Relaxed structures: amorphous Si57B30Mg13 oxide

A learned potential made each cell by melting and quenching, and DFT then relaxed it at 0 K.

A cell of the glass, with its volume free (B12Mg5O65Si21), relaxed in r2SCAN+rVV10:
103
Lattice="11.2362 0 0 0 11.2362 0 0 0 11.2362" pbc="T T T"
Si 1.572 9.7 0.027
O 10.486 7.816 0.135
O 8.329 5.57 0.192
Mg 10.204 5.985 0.176
O 2.503 11.02 0.223
O 7.767 0.832 0.466
O 0.211 4.59 0.46
Si 7.689 10.433 0.509
O 3.914 1.892 1.026
O 5.926 7.83 0.957
O 6.16 4.766 1.208
Si 7.719 4.718 1.453
O 1.13 9.211 1.502
O 8.334 3.214 1.583
Si 7.923 1.707 1.81
O 7.687 9.998 2.035
O 3.827 8.956 2.153
Si 4.744 1.5 2.334
O 4.362 6.392 2.348
Si 5 7.85 2.298
O 4.721 11.075 2.396
B 3.611 10.251 2.51
O 6.402 1.663 2.566
O 8.299 5.455 2.806
O 11.027 11.117 2.759
O 8.963 1.092 2.886
Si 0.975 10.017 2.887
O 2.647 4.423 3.017
O 2.458 10.725 3.044
B 9.835 0.167 3.363
Si 3.309 5.828 3.425
Mg 6.422 10.312 3.426
O 2.278 7.058 3.62
O 4.296 2.177 3.714
O 5.786 8.317 3.676
B 1.734 3.735 3.821
O 1.907 2.427 4.137
O 0.701 9.031 4.146
O 0.706 4.488 4.327
Si 8.55 5.646 4.363
O 9.57 10.812 4.577
Mg 5.994 1.84 4.731
O 10.027 6.201 4.685
B 3.157 2.126 4.776
O 4.103 5.658 4.827
Si 1.65 7.909 4.831
O 7.699 9.37 4.831
O 7.475 6.698 4.94
O 5.471 11.192 4.98
Si 6.667 8.057 5.097
O 8.49 4.291 5.239
B 8.683 10.186 5.332
O 5.933 3.847 5.374
Si 0.077 5.513 5.378
O 3.267 0.856 5.461
O 2.74 8.69 5.724
B 4.283 11.223 5.664
O 3.468 3.195 5.751
Si 4.464 4.435 5.813
O 0.944 6.828 5.788
O 7.494 1.915 5.923
Si 7.408 3.481 6.104
O 5.912 8.168 6.454
O 4.118 10.315 6.745
O 8.76 10.403 6.719
O 11.132 4.719 6.764
B 3.391 9.181 6.79
O 4.438 5.118 7.283
B 7.756 10.458 7.522
O 7.207 4.088 7.58
O 3.485 8.528 8.043
Mg 5.579 8.863 8.195
Si 10.86 4.565 8.324
O 6.797 10.411 8.292
O 9.541 3.659 8.523
O 1.123 7.43 8.58
O 5.493 2.432 8.81
B 11 7.317 8.796
Si 4.234 5.061 8.869
O 10.175 8.407 8.878
Si 6.636 3.579 8.983
O 10.478 6.047 8.96
O 0.772 3.86 9.209
Si 2.59 7.7 9.161
B 4.195 2.48 9.266
O 3.529 3.681 9.331
O 3.434 6.334 9.437
O 5.775 4.926 9.525
O 3.583 1.367 9.737
B 9.169 3.07 9.711
O 7.802 3.027 9.946
O 5.928 7.868 9.883
Si 10.19 9.035 10.424
O 0.248 10.065 10.417
O 2.501 8.573 10.515
O 10.114 2.607 10.572
Si 0.378 3.344 10.748
O 8.84 9.864 10.743
Mg 6.393 6.117 11.022
B 6.007 8.614 10.998
O 6.258 9.944 11.062
Si 2.808 1.343 11.166
O 1.469 2.222 11.202

A cell of the glass, with its volume free (B10Mg5O62Si21), relaxed in r2SCAN+rVV10:
98
Lattice="11.1075 0 0 0 11.1075 0 0 0 11.1075" pbc="T T T"
O 3.992 6.736 0.054
Mg 7.529 10.466 0.063
O 3.583 4.352 0.174
B 3.147 5.634 0.234
O 8.523 8.719 0.183
O 4.463 0.812 0.547
O 8.6 0.955 0.54
O 1.864 6.078 0.454
O 0.623 8.89 0.467
O 8.152 6.119 0.639
Mg 2.438 8.093 0.657
Si 10.148 0.629 0.815
Si 4.674 10.342 0.813
Si 0.429 5.384 0.865
O 10.905 1.949 1.317
Mg 10.069 8.473 1.469
O 6.132 10.025 1.454
O 10.454 6.392 1.661
O 3.41 9.75 1.656
O 9.289 4 1.849
O 0.76 4.232 1.943
Si 8.951 5.607 1.936
O 10.219 10.592 1.968
Si 10.667 3.191 2.306
O 2.354 7.885 2.566
B 2.613 9.158 2.74
O 9.019 8.79 3.146
Mg 6.935 9.209 3.227
O 8.232 5.87 3.314
O 6.397 7.406 3.36
Si 9.613 10.249 3.454
O 1.99 10.018 3.637
O 8.341 0.084 3.775
O 10.622 2.754 3.834
B 7.014 6.37 3.872
B 0.888 9.603 4.347
O 10.879 10.43 4.445
O 0.756 8.372 4.895
O 6.566 5.624 4.96
O 6.694 9.996 5.155
Si 7.793 0.451 5.304
Si 9.989 2.826 5.34
O 6.4 1.311 5.367
O 8.819 1.785 5.519
O 9.45 4.335 5.611
O 0.414 5.905 5.911
O 4.854 8.427 5.956
Si 1.093 7.355 6.083
O 2.658 7.098 6.154
O 0.086 2.62 6.413
Si 6.095 5.172 6.417
O 5.768 3.611 6.477
Si 6.17 9.22 6.474
Si 10.117 5.447 6.568
O 9.255 6.814 6.647
O 8.459 10.706 6.555
Si 5.786 2.032 6.657
O 4.292 1.492 6.92
Si 4.047 7.36 6.859
O 4.768 5.935 6.958
O 7.167 8.15 7.144
O 7.21 5.515 7.545
O 0.662 8.01 7.487
Si 8.019 6.911 7.676
O 10.542 0.6 7.888
O 6.764 1.629 7.917
Si 0.347 1.929 7.853
O 5.682 10.018 7.874
Si 9.286 10.727 7.914
O 1.914 1.662 7.965
O 10.214 4.955 8.098
Si 3.395 1.151 8.223
O 9.889 9.264 8.23
B 0.11 8.898 8.324
O 3.937 8.054 8.358
O 3.25 10.652 8.412
Si 4.375 9.567 8.791
B 7.016 0.809 8.942
O 11.074 2.799 9.149
O 8.129 11.074 9.064
O 8.404 7.051 9.243
O 0.891 9.379 9.332
Si 10.095 4.06 9.446
O 4.126 1.826 9.494
O 8.661 3.603 9.904
O 6.346 0.876 10.161
O 4.551 9.602 10.416
B 4.978 1.576 10.589
O 10.86 4.948 10.606
B 0.423 9.778 10.565
Si 7.87 7.353 10.728
O 6.226 7.494 10.683
O 10.909 11.003 10.684
O 5.756 5.193 10.86
B 5.355 6.5 10.894
Mg 7.615 2.554 11.022
O 5.559 2.9 11.091
B 4.943 4.111 11.068

A cell of the glass, with its volume free (B10Mg5O62Si21), relaxed in r2SCAN+rVV10:
98
Lattice="11.355 0 0 0 11.355 0 0 0 11.355" pbc="T T T"
O 6.808 8.126 0.295
O 1.966 0.172 0.388
Si 10.223 7.642 0.363
Si 3.564 0.454 0.481
Si 2.897 5.051 0.478
B 9.119 5.258 0.51
O 7.861 5.687 0.817
O 0.409 7.9 0.807
O 9.548 4.029 0.913
O 2.24 6.469 0.907
O 3.962 1.851 1.18
Si 7.598 7.24 1.311
O 4.224 10.651 1.42
B 1.183 0.192 1.497
O 11.257 11.122 1.466
O 9.143 7.825 1.567
O 3.119 4.204 1.831
O 10.084 1.919 2.289
Si 4.047 2.967 2.298
Si 9.445 3.372 2.384
O 5.582 3.467 2.436
O 8.72 10.983 2.358
Si 10.126 0.31 2.506
Mg 1.552 7.602 2.48
O 1.699 0.861 2.615
O 2.179 9.369 2.635
O 6.811 7.052 2.714
Si 3.657 9.877 2.756
O 7.915 3.301 2.911
O 4.696 8.688 3.097
B 6.633 3.246 3.284
O 10.319 4.274 3.427
O 3.516 2.337 3.754
Si 5.859 7.8 3.753
Si 2.615 0.927 3.926
O 1.718 6.376 3.863
Mg 7.707 10.735 3.872
O 10.703 0.081 4.038
O 3.691 11.034 4.019
B 2.204 5.276 4.364
O 6.847 8.981 4.41
O 6.282 2.953 4.602
O 1.43 4.12 4.612
O 6.478 0.501 4.76
Si 11.178 3.96 4.765
O 3.558 5.089 4.782
O 5.373 6.763 4.853
O 1.633 0.919 5.217
B 5.988 1.679 5.161
O 10.859 2.443 5.225
Si 11.346 0.913 5.255
Mg 4.393 3.463 5.502
B 4.355 6.077 5.582
O 8.575 10.176 5.761
O 10.655 4.902 5.966
Si 7.319 9.075 5.982
O 4.998 1.729 6.091
Mg 4.934 11.081 6.198
O 3.524 6.962 6.304
O 7.999 7.661 6.324
O 10.719 0.231 6.601
O 5.048 5.046 6.577
O 6.181 9.636 6.911
O 0.887 6.774 6.965
Si 9.4 10.804 7.05
Si 11.077 5.682 7.296
Si 2.434 6.928 7.457
O 7.182 5.532 7.568
Si 8.201 6.752 7.632
B 5.841 5.238 7.678
O 3.775 11.174 7.717
O 9.732 6.381 7.831
O 8.324 0.344 7.898
O 9.756 9.533 8.014
O 2.662 8.294 8.304
O 0.244 4.728 8.523
O 2.66 5.646 8.488
B 7.373 11.194 8.76
O 6.136 0.335 8.871
O 7.908 7.747 8.93
O 5.374 5.07 8.956
Si 4.575 11.184 9.049
Si 8.934 9.018 9.302
Si 1.402 5.295 9.507
O 7.721 10.104 9.595
O 4.672 7.207 9.698
Si 3.485 8.403 9.679
O 4.605 9.612 9.679
B 4.735 5.809 9.886
Mg 6.265 8.551 9.95
O 1.008 6.727 10.141
O 4.068 0.645 10.336
O 9.892 8.675 10.504
O 1.909 4.344 10.724
O 2.51 8.429 10.94
O 4.306 5.261 11.053
O 10.007 6.095 11.224
B 1.541 7.4 11.287

A cell of the glass, with its volume free (B12Mg5O65Si21), relaxed in r2SCAN+rVV10:
103
Lattice="11.1647 0 0 0 11.1647 0 0 0 11.1647" pbc="T T T"
O 8.102 8.12 0.26
O 9.418 10.445 0.35
Mg 5.174 11.122 0.512
O 0.111 1.653 0.853
Si 10.811 3.154 0.911
O 6.747 10.275 0.945
O 0.867 6.72 1.033
Si 8.157 9.604 0.956
O 4.495 6.714 1.122
O 6.822 2.442 1.182
O 1.456 9.955 1.397
Mg 10.94 11.056 1.397
O 9.348 3.353 1.623
O 0.689 4.153 1.647
Si 8.086 2.548 2.184
Si 1.125 5.588 2.2
O 4.701 0.62 2.3
O 2.927 8.366 2.402
B 1.817 9.177 2.436
Si 3.695 6.931 2.514
O 8.553 9.169 2.49
O 8.569 1.031 2.554
O 2.692 5.672 2.583
B 5.311 0.921 3.365
O 10.554 10.892 3.429
O 7.669 3.28 3.574
O 0.375 5.887 3.622
O 1.097 9.187 3.633
O 4.638 6.914 3.818
Si 7.802 9.093 3.896
Si 9.112 0.436 3.955
O 6.172 9.01 3.987
B 0.097 9.932 4.159
O 5.955 1.249 4.4
O 1.431 3.608 4.417
O 3.196 2.023 4.611
O 9.92 4.156 4.552
O 8.209 10.486 4.641
Si 0.252 4.703 4.722
O 8.404 7.801 4.664
Si 8.688 3.208 4.829
Si 5.266 7.976 4.872
B 2.779 0.781 4.951
O 9.243 1.675 4.992
O 3.594 10.853 5.043
B 2.336 2.957 5.192
O 1.449 0.673 5.299
O 10.992 9.85 5.505
O 4.041 8.645 5.707
B 3.29 9.752 5.83
O 6.223 7.281 5.976
O 7.78 3.599 6.138
Mg 6.262 1.979 6.199
Si 7.842 7.506 6.166
O 0.415 5.021 6.299
Si 0.903 10.718 6.352
O 2.394 3.118 6.558
O 8.456 6.095 6.667
O 2.212 9.812 6.719
O 11.092 2.725 6.957
O 8.236 8.842 6.973
O 4.917 2.822 7.182
B 0.495 3.994 7.209
Si 7.968 4.731 7.35
O 0.118 0.348 7.52
O 7.265 1.19 7.611
B 10.877 1.643 7.744
Si 3.482 2.653 7.751
O 6.585 4.89 8.15
O 3.193 1.123 8.332
O 9.169 4.214 8.309
O 5.136 10.865 8.344
B 8.332 8.898 8.386
O 0.85 4.32 8.472
Si 6.668 0.204 8.677
O 9.776 8.982 8.807
O 10.147 1.741 8.92
O 7.635 7.767 8.892
B 4.003 0.196 8.99
O 3.061 3.649 8.988
O 7.803 10.227 9.011
B 1.975 4.424 9.223
B 10.952 8.707 9.449
Si 9.545 3.198 9.494
Si 5.919 5.051 9.62
Mg 9.783 10.849 9.616
O 4.534 5.911 9.675
O 0.262 7.422 9.697
O 0.48 9.818 9.844
O 6.275 0.999 10.164
O 8.21 2.709 10.201
O 5.702 3.589 10.268
O 1.948 5.333 10.253
O 3.703 10.916 10.263
Si 7.076 7.537 10.363
O 5.532 8.176 10.448
O 10.553 3.791 10.579
O 6.938 5.915 10.556
O 2.774 7.773 10.566
Si 6.737 2.455 10.729
Si 1.383 6.778 10.652
Si 4.326 7.135 10.734
Mg 2.177 9.833 10.737

A cell of the glass, with its volume free (B10Mg5O62Si21), relaxed in r2SCAN+rVV10:
98
Lattice="11.1525 0 0 0 11.1525 0 0 0 11.1525" pbc="T T T"
O 2.813 3.603 0.032
B 9.918 6.819 0.24
O 9.889 5.56 0.745
Si 8.119 8.859 0.69
O 2.556 10.566 0.686
Si 4.183 10.84 0.834
O 9.354 7.837 0.915
O 0.417 3.633 1.202
O 4.837 9.591 1.495
Mg 5.544 2.554 1.731
Si 10.342 4.455 1.845
O 5.49 6.518 1.845
O 4.25 0.98 1.969
Si 1.85 10.112 2.07
O 0.271 10.483 2.1
O 7.262 2.003 2.22
B 8.548 2.23 2.232
O 9.103 3.517 2.212
B 5.212 5.359 2.223
O 7.558 9.131 2.153
O 9.493 1.173 2.259
O 1.978 8.523 2.384
O 4.905 4.18 2.519
Mg 5.796 8.311 2.467
Si 10.511 0.27 3.045
B 3.614 0.733 3.185
O 10.885 5.236 3.179
O 2.676 10.891 3.274
B 1.946 7.657 3.414
O 3.064 6.947 3.759
Mg 8.274 8.781 3.93
O 0.391 1.081 3.988
O 9.327 7.26 4.129
O 9.658 10.442 4.14
O 3.958 1.502 4.236
Si 10.64 6.453 4.194
O 0.825 7.459 4.202
O 6.527 7.928 4.343
O 2.531 4.533 4.864
O 4.972 5.84 5.037
Si 3.373 5.912 4.98
B 4.341 1.977 5.445
B 9.622 10.642 5.525
Si 0.635 1.082 5.585
Si 5.979 7.044 5.553
O 10.939 5.996 5.798
O 5.637 1.904 5.854
O 0.829 2.653 5.927
Si 2.167 3.521 6.112
O 8.69 9.812 6.125
O 1.952 0.377 6.171
O 10.406 0.384 6.179
O 3.489 2.624 6.291
O 9.581 4.109 6.413
O 2.847 6.539 6.424
Mg 1.059 7.502 6.398
O 7.04 6.234 6.513
O 5.08 8.031 6.483
O 1.471 9.268 6.514
B 2.325 10.26 6.614
B 10.282 5.222 6.736
O 3.632 10.173 7.135
O 6.298 10.29 7.104
O 7.764 2.329 7.214
Si 6.143 2.512 7.272
Si 4.975 9.352 7.415
O 5.778 4.106 7.501
O 1.942 4.39 7.454
Si 7.815 9.887 7.528
Si 8.887 3.378 7.72
Si 6.789 5.35 7.867
Si 2.639 5.795 7.924
O 10.347 5.638 8.028
O 7.725 8.455 8.296
O 1.387 6.806 8.378
O 5.488 1.718 8.518
O 8.071 4.564 8.476
O 8.549 10.921 8.498
O 10.025 2.733 8.625
O 3.781 5.611 8.953
O 5.208 8.8 8.95
O 6.345 6.348 9.062
Si 0.162 6.088 9.234
Si 6.546 7.938 9.336
B 10.633 2.044 9.652
Si 8.613 0.237 10.053
Si 5.784 1.549 10.108
O 0.726 2.366 10.062
O 0.817 4.938 10.093
Mg 4.252 4.257 10.209
O 10.502 7.105 10.173
O 9.991 1.029 10.278
O 7.341 1.177 10.315
O 4.844 0.343 10.665
O 5.506 2.924 10.895
O 7.003 8.152 10.863
Si 1.268 3.615 10.959
O 8.644 10.16 11.063
